Relaxed structures: Fm-3m La(111) on Fm-3m BaS(100)

5 cells of La(111) on 3 of BaS(100), with [1-21] along [001]; the film is strained by +3.1% and −0.7% in the plane and −1.0% along its normal. The learned potential PET-MAD placed the film on the substrate, for up to three pairs of terminations. DFT then relaxed up to 6 Å on each side of the interface, with the rest of the substrate held and the rest of the film rigid, and the same atoms of each slab alone.

The interface (Ba18La20S18), relaxed in r2SCAN+rVV10:
56
Lattice="4.517 4.517 0 -9.034 4.517 0 0 0 40.96" pbc="T T F"
S 0.002 0.002 6.548
Ba -2.255 2.259 6.542
S -4.515 4.519 6.548
S 0.002 4.519 6.548
Ba -6.772 6.776 6.542
Ba -2.255 6.776 6.542
Ba 0.004 0.004 9.682
S -2.257 2.264 9.673
S 2.26 2.264 9.673
Ba -4.513 4.521 9.682
Ba 0.004 4.521 9.682
S -2.257 6.781 9.673
S 0 0 12.89
Ba -2.259 2.258 12.89
Ba 2.259 2.259 12.89
S -4.517 4.517 12.89
S 0 4.517 12.89
Ba -2.259 6.775 12.89
Ba 0 0 16.084
S -2.259 2.258 16.084
S 2.259 2.259 16.084
Ba -4.517 4.517 16.084
Ba 0 4.517 16.084
S -2.259 6.775 16.084
S -4.532 4.504 19.236
Ba -2.255 2.248 19.272
Ba 2.246 2.262 19.273
S -0.004 4.513 19.306
S 4.511 4.514 19.308
Ba -2.276 6.761 19.276
Ba -4.567 4.468 22.328
Ba -0.053 0.044 22.518
S -2.312 2.306 22.459
Ba 0.046 4.471 22.512
S -6.735 6.719 22.459
S -2.303 6.733 22.489
La -2.593 2.738 25.351
La -6.323 6.426 25.352
La -2.441 6.604 25.385
La -0.193 0.378 26.511
La 0.395 4.374 26.513
La -5.019 3.977 28.163
La -2.331 1.498 28.94
La 1.51 2.198 28.931
La -4.016 7.346 28.944
La -1.715 4.994 28.961
La -0.184 0.625 31.849
La -2.895 3.336 31.849
La 0.719 4.239 31.849
La -5.605 6.046 31.849
La -1.991 6.949 31.849
La -2.28 1.267 34.588
La 1.334 2.17 34.588
La -4.99 3.977 34.588
La -1.376 4.881 34.588
La -4.087 7.591 34.588

The strained slab of Fm-3m La(111) alone (La20), relaxed in r2SCAN+rVV10:
20
Lattice="4.517 4.517 0 -9.034 4.517 0 0 0 21.6" pbc="T T F"
La -4.38 7.304 6.447
La 1.046 1.878 6.456
La -5.277 3.673 6.461
La -1.662 4.594 6.453
La 1.946 5.492 6.458
La -1.142 2.374 9.266
La 2.489 3.265 9.26
La -7.465 4.176 9.265
La -3.837 5.08 9.258
La -0.229 5.967 9.271
La -0.404 0.504 12.326
La -3.115 3.215 12.326
La 0.499 4.118 12.326
La -5.825 5.925 12.326
La -2.211 6.828 12.326
La 1.114 2.05 15.064
La -5.21 3.856 15.064
La -1.596 4.76 15.064
La 2.017 5.663 15.064
La -4.306 7.47 15.064
